Cubic Bi3AlO from first principles

Bi3AlO was built from Sc3GaO (Pm-3m; itself a constructed crystal) by replacing Sc by Bi, then replacing Ga by Al.

How was it computed?
The geometry is from r2SCAN (our DFT code, 500 eV cutoff) under symmetry constraints. Single-point runs followed with PBEsol+SOC (VASP). Values from the hybrid HSE06 (our DFT code) and PBEsol (our DFT code) follow a separate relaxation.

Computing times, on virtual CPUs of a shared AMD EPYC server
Method | k-points | One run
r2SCAN (our DFT code) | 7×7×7 | 17 s on 1 CPU
r2SCAN (VASP) | 7×7×7 | not given
PBEsol (our DFT code) | 7×7×7 | 8.9 s on 1 CPU
PBEsol+SOC (VASP) | 7×7×7 | not given
TPSS (VASP) | 7×7×7 | not given
HSE06 (our DFT code) | 6×6×6 | 52 s on 2 CPUs
HSE06 (VASP) | 6×6×6 | not given
RPA@r2SCAN (VASP) | n/a | not given
One run is the wall time to compute the 5-atom cell from scratch, at fixed geometry with those k-points, plus any analysis of its bands, orbitals and charges, which differs between methods. HSE06 (VASP) takes its exact exchange from every second k-point along each axis. The RPA's time for a cell covers about twenty starts of its program, on the primitive cell and several k-meshes, which count as one run.

A machine-learned potential finds that this structure, once disturbed, distorts and gains at least 124 meV per atom. r2SCAN: This metal's phonons change too much with the k-mesh or smearing to give. HSE06 tends to make a metal's bands too wide and its moments too large, so a GGA is often nearer to measurement. The density of states is a broadened average over interpolated bands, and can be 20% or more from the value at the Fermi level itself.

Where are the atoms?
The crystal is cubic (Pm-3m). Its primitive cell in POSCAR format:
Bi3AlO
1.0
4.9376 0 0
0 4.9376 0
0 0 4.9376
O Bi Al
1 3 1
Direct
0.5 0.5 0.5
0 0.5 0.5
0.5 0 0.5
0.5 0.5 0
0 0 0

What does the calculation predict?
Formation energy (eV/atom): r2SCAN gives 0.125, HSE06 gives 0.151, PBEsol gives −0.011
Volume per atom (Å³): r2SCAN gives 24.08, HSE06 gives 23.65, PBEsol gives 23.50
Density of states at E_F (states/eV per atom): r2SCAN gives 0.62, HSE06 gives 0.57, PBEsol gives 0.62, PBEsol+SOC gives 0.39
Highest phonon at Γ (cm⁻¹): HSE06 gives 120

It has no band gap in r2SCAN, and the states at the Fermi level are mainly Bi p. It has none in HSE06 either. The machine-learned potential MACE-MPA-0 disagrees on the volume per atom, giving 26.01 Å³.

What is known of its stability?
At 0 K, r2SCAN finds it unstable, with imaginary vibration at the zone centre (down to 97i cm⁻¹). In r2SCAN it is unstable against its elements. The RPA's numerical error is about 5 meV per atom in a crystal with a clear gap and 15 in one without, or at times three times that, so it doesn't resolve smaller differences. In RPA@r2SCAN (VASP), at the r2SCAN geometry, this crystal's formation energy from the elements is 0.017 eV/atom.